Relaxed point defects in MgHg4Te5 (I-4m2)

Each is one defect in a periodic cell, named by the atoms that it adds and removes. Nearby atoms may have rearranged, and its site needn't be the most stable one. Unless it was free, the lattice is the bulk crystal's, which may come from another functional.

One interstitial I atom (Hg32IMg8Te40), relaxed in r2SCAN+rVV10 with the lattice free:
81
Lattice="-9.1904 0.0141 0.037 0.014 -9.2681 0.054 -0.132 -0.192 32.8572" pbc="T T T"
Te -4.621 -6.804 1.41
Te -4.565 -2.197 1.39
Te -9.089 -6.835 1.544
Te -9.15 -2.2 1.584
Hg -2.3 -6.626 2.964
Hg -2.345 -2.293 3.128
Hg -6.789 -1.992 3.133
Hg -6.821 -6.874 3.247
Te -2.625 -9.064 4.616
Te -6.477 -4.444 4.705
Te -2.188 -4.528 4.851
Te -6.581 -9.09 4.987
Hg -0.034 -9.114 5.291
Hg -8.786 -4.165 6.062
Hg -4.301 -4.769 6.755
Hg -3.742 -0.064 7.187
I -0.539 -0.521 8.16
Te -4.806 -2.433 8.291
Te -4.775 -6.998 8.396
Te -0.243 -6.585 8.453
Te -0.32 -3.737 8.652
Hg -7.132 -2.782 10.004
Hg -7.205 -7.129 10.131
Hg -2.557 -6.95 10.158
Hg -2.997 -2.605 10.394
Te -7.11 -0.301 11.487
Te -2.431 -0.118 11.612
Te -6.781 -4.912 11.846
Te -2.408 -4.8 11.967
Hg -4.802 -0.15 13.109
Hg -0.069 -0.176 13.276
Hg -9.069 -4.739 13.393
Hg -4.637 -4.845 13.767
Te -0.16 -7.121 14.945
Te -4.766 -2.351 14.999
Te -0.153 -2.449 14.969
Te -4.773 -7.287 15.082
Mg -2.421 -7.168 16.579
Mg -7.099 -7.141 16.617
Mg -2.454 -2.461 16.551
Mg -7.054 -2.438 16.59
Te -7.026 -4.781 18.096
Te -2.457 -4.805 18.063
Te -2.396 -0.17 18.124
Te -7.066 -0.147 18.158
Hg -0.142 -4.778 19.706
Hg -4.716 -0.131 19.738
Hg -4.729 -4.786 19.778
Hg -0.132 -0.169 19.849
Te -4.723 -7.084 21.412
Te -0.122 -7.058 21.401
Te -4.725 -2.452 21.366
Te -0.137 -2.507 21.4
Hg -2.418 -7.056 23.041
Hg -2.45 -2.473 23.034
Hg -6.997 -2.446 23.039
Hg -7.01 -7.074 23.077
Te -6.995 -9.387 24.702
Te -2.414 -9.384 24.656
Te -2.429 -4.761 24.685
Te -6.983 -4.748 24.685
Hg -4.682 -9.367 26.331
Hg -0.118 -9.388 26.289
Hg -9.283 -4.732 26.306
Hg -4.709 -4.76 26.363
Te -9.288 -7.047 27.939
Te -4.683 -2.406 27.928
Te -0.123 -2.42 27.878
Te -4.696 -7.068 27.984
Hg -7.005 -2.372 29.517
Hg -7.016 -7.067 29.603
Hg -2.361 -7.021 29.572
Hg -2.383 -2.423 29.569
Te -2.338 -9.344 31.228
Te -7.028 -4.695 31.172
Te -2.36 -4.719 31.241
Te -6.99 -9.363 31.271
Mg -4.726 -4.704 32.696
Mg -4.641 -9.336 32.756
Mg -9.241 -4.696 32.844
Mg -9.267 -9.376 32.872
